Relaxed structures from a DFT study of C on N's site next to C on Si's site in Si3N4 (P63/m); on the N site with 3 Si at 1.73 to 1.74 Å

They can include metastable forms, forms that only their symmetry keeps from distorting, and reference structures, such as a clean host or a free molecule. Many lattices were held, and may come from another functional. Learned potentials proposed many of the starting structures, and made any amorphous part.

A supercell with the defect (2 C, 95 N and 71 Si atoms, charge -1), relaxed in r2SCAN:
168
Lattice="0 -13.173 0 11.4082 -6.5865 0 -3.8027 6.5865 11.6245" pbc="T T T"
Si 5.422 -14.679 0.716
N 5.177 -12.949 0.714
N 1.379 -11.2 0.721
N 8.981 -11.199 0.726
Si -0.217 -10.51 0.742
Si 7.392 -10.499 0.727
N -0.016 -8.784 0.73
N 4.813 -8.788 0.723
N 7.605 -8.787 0.723
Si 1.582 -8.109 0.727
Si 9.206 -8.117 0.721
Si 6.209 -7.753 0.739
N 1.418 -6.382 0.725
N 9.084 -6.41 0.714
N 5.174 -4.624 0.737
Si 3.61 -3.912 0.733
N 1.025 -2.171 0.708
N 3.82 -2.192 0.732
Si 2.435 -1.157 0.718
Si 10.027 -14.31 0.768
N 8.536 -15.228 0.92
N 10.414 -17.617 2.181
C 7.793 -15.203 2.18
C 6.432 -15.036 2.18
N 2.39 -13.379 2.174
N 10.067 -13.329 2.18
Si 5.175 -12.021 2.182
Si 2.207 -11.655 2.18
Si 9.833 -11.62 2.178
N 3.796 -10.977 2.185
N 6.585 -11.007 2.179
Si 4.008 -9.263 2.19
N 2.418 -8.56 2.183
N 10.033 -8.589 2.177
N 6.095 -6.847 2.187
Si 1.392 -5.429 2.178
Si 8.959 -5.433 2.181
Si 6.078 -5.081 2.183
N 7.608 -4.54 2.181
N 0.019 -4.377 2.176
N 2.783 -4.402 2.179
Si 0.224 -2.664 2.17
N 8.536 -15.229 3.44
Si 5.422 -14.679 3.645
Si 10.028 -14.312 3.591
N 5.178 -12.949 3.649
N 1.38 -11.199 3.64
N 8.98 -11.199 3.629
Si -0.216 -10.511 3.62
Si 7.391 -10.499 3.632
N -0.015 -8.785 3.632
N 7.604 -8.787 3.636
Si 1.583 -8.11 3.637
Si 9.205 -8.116 3.633
Si 6.208 -7.754 3.635
N 1.419 -6.383 3.632
N 9.084 -6.409 3.647
N 5.174 -4.625 3.629
Si 3.611 -3.912 3.626
N 1.025 -2.169 3.631
N 3.82 -2.192 3.622
Si 2.436 -1.155 3.629
N 4.813 -8.789 3.659
Si 7.79 -2.664 4.963
Si 5.174 -12.011 5.096
Si 2.208 -11.655 5.093
N 3.794 -10.975 5.117
N 6.585 -11 5.09
Si 4.008 -9.264 5.115
N 2.424 -8.555 5.092
N -1.413 -6.797 5.062
N 6.197 -6.797 5.093
Si 1.391 -5.431 5.082
Si 8.991 -5.434 5.065
Si -1.592 -5.069 5.077
Si 6.022 -5.065 5.064
N 0.004 -4.398 5.082
N 2.785 -4.402 5.083
N 7.616 -4.381 5.062
Si 0.215 -2.679 5.082
N -1.376 -2 5.092
N 6.226 -1.954 5.106
N 2.393 -0.207 5.088
N -1.022 2.192 5.083
N 8.62 -15.354 6.456
N 1.371 -11.206 6.548
N 8.977 -11.21 6.532
Si -0.211 -10.494 6.536
Si 7.393 -10.498 6.54
N 0.003 -8.777 6.539
N 7.606 -8.782 6.544
Si 1.595 -8.103 6.544
Si 9.199 -8.106 6.534
Si -1.389 -7.748 6.511
Si 6.222 -7.741 6.549
N 1.414 -6.378 6.537
N 9.021 -6.38 6.532
N 5.185 -4.621 6.533
Si 3.601 -3.913 6.533
N 1.02 -2.176 6.539
N 3.805 -2.194 6.54
Si 5.396 -1.512 6.547
Si 2.423 -1.156 6.541
N 5.207 -12.961 6.551
N 4.819 -8.763 6.575
Si 7.821 -2.676 7.937
Si 5.183 -12.016 8.006
N 3.803 -10.975 8.017
N 6.584 -10.991 7.996
Si 4.019 -9.259 8.049
N 2.435 -8.55 7.996
N -1.419 -6.799 7.971
N 6.19 -6.798 8.01
Si 1.382 -5.426 7.987
Si -1.597 -5.072 7.985
Si 6.016 -5.071 7.987
N -0.004 -4.391 7.986
N 2.788 -4.41 7.988
N 7.608 -4.394 7.976
Si 0.209 -2.673 7.992
N -1.375 -1.969 7.992
N 6.239 -1.965 7.988
N 2.393 -0.206 7.996
Si -2.416 1.156 7.984
Si 2.211 1.521 8.005
N -1.015 2.179 7.992
N 0.002 -8.78 9.438
N 7.605 -8.777 9.447
Si 1.592 -8.099 9.439
Si -1.383 -7.746 9.428
N 1.402 -6.375 9.437
N -2.436 -4.622 9.438
N 5.18 -4.623 9.444
Si 3.596 -3.913 9.443
N 1.017 -2.174 9.446
N 3.807 -2.195 9.439
Si -2.213 -1.516 9.443
Si 5.403 -1.52 9.446
N -2.387 0.209 9.441
Si -0.203 2.674 9.449
N -2.783 4.404 9.409
Si 7.39 -10.493 9.452
N 4.816 -8.763 9.529
Si 6.215 -7.745 9.471
Si 2.424 -1.153 9.453
N 5.218 0.207 9.455
N 1.38 1.967 9.459
Si 5.188 -12.021 10.922
N 3.813 -10.967 10.925
N 6.581 -10.98 10.904
N 2.423 -8.541 10.879
N -1.413 -6.796 10.883
N 6.193 -6.796 10.921
Si 1.372 -5.424 10.891
Si -1.597 -5.071 10.892
Si 6.015 -5.068 10.9
N -0.01 -4.389 10.879
N 2.785 -4.415 10.893
N 7.611 -4.399 10.891
Si 0.202 -2.678 10.897
Si 7.824 -2.681 10.875
N -1.382 -1.97 10.897
N 6.234 -1.999 10.886
N 2.397 -0.208 10.907
Si -2.411 1.156 10.897
Si 2.22 1.524 10.928
N -1.018 2.184 10.9
Si 3.987 -9.25 11.022
